Relaxed structures from a DFT study of the aqueous cleavage of the Si-O bond of Si(OH)3-OTi(OH)3 (a cluster model of a silicate of Ti) by OH⁻; 3 further explicit waters

They can include metastable forms and fragments. Learned potentials proposed many of the starting structures.

The reactants' complex (13 H, 11 O, 1 Si and 1 Ti atoms, charge -1, singlet), relaxed in B3LYP-D4 in a continuum of water:
26
pbc="F F F"
O -1.737 0.375 1.927
Ti -1.939 -0.269 0.169
O -1.205 -1.794 0.046
O -3.747 -0.367 -0.279
O -1.085 0.945 -0.971
Si 0.304 1.615 -1.459
O 0.726 2.868 -0.495
O 1.523 0.514 -1.454
O 0.197 2.183 -3
O 2.356 -0.012 1.237
O 0.829 -2.25 1.799
O 0.754 -2.024 -1.807
O 0.578 1.957 2.056
H -1.54 -0.245 2.646
H -0.273 1.46 2.048
H -4.165 -1.194 -0.56
H 0.672 2.661 0.478
H 1.274 -0.429 -1.665
H -0.484 2.843 -3.195
H 2.175 0.159 0.289
H 0.076 -2.129 1.164
H 1.25 -3.082 1.535
H -0.007 -2.005 -1.167
H 0.354 -2.197 -2.673
H 1.857 -0.84 1.436
H 1.258 1.258 1.895

The products' complex (13 H, 11 O, 1 Si and 1 Ti atoms, charge -1, singlet), relaxed in B3LYP-D4 in a continuum of water:
26
pbc="F F F"
O -0.308 -0.03 -3.97
Ti -0.34 0.362 -2.153
O -1.231 1.971 -1.917
O 1.435 0.561 -1.453
O -1.063 -0.873 -1.235
Si 1.3 -1.873 1.144
O 0.58 -0.691 2.033
O 2.479 -1.248 0.206
O 2.071 -2.948 2.111
O 0.161 -2.68 0.291
O -1.744 2.374 0.804
O -2.135 -0.274 1.212
O 0.984 1.776 1.062
H -0.563 -0.89 -4.336
H -1.54 2.208 -1.014
H 2.063 1.089 -1.972
H 0.765 0.252 1.757
H 2.176 -0.573 -0.464
H 1.549 -3.471 2.736
H -0.363 -2.09 -0.323
H -2.012 1.448 1.048
H -2.327 2.97 1.297
H -1.311 -0.477 1.7
H -1.879 -0.495 0.281
H 1.186 1.483 0.145
H 0.065 2.122 1.011

An intermediate (13 H, 11 O, 1 Si and 1 Ti atoms, charge -1, singlet), relaxed in B3LYP-D4 in a continuum of water:
26
pbc="F F F"
O -0.287 -3.552 0.473
Ti 0.005 -1.786 0.964
O 1.479 -1.687 2.044
O -1.448 -1.131 1.914
O 0.213 -0.769 -0.434
Si 0.329 0.632 -1.514
O -1.366 0.609 -1.663
O 1.005 1.509 -0.212
O 1.26 -0.268 -2.599
O 0.499 2.061 -2.518
O -0.493 1.587 2.18
O -3.26 -0.124 0.126
O 3.001 0.477 1.351
H -0.448 -3.82 -0.444
H 2.103 -0.931 1.886
H -2.197 -0.817 1.344
H -1.69 1.338 -2.21
H 1.247 2.41 -0.474
H 1.359 -1.19 -2.321
H 0.466 1.878 -3.467
H 0.028 1.585 1.348
H -0.857 0.68 2.222
H -2.576 0.126 -0.548
H -3.799 -0.805 -0.304
H 2.298 0.878 0.781
H 3.127 1.108 2.075
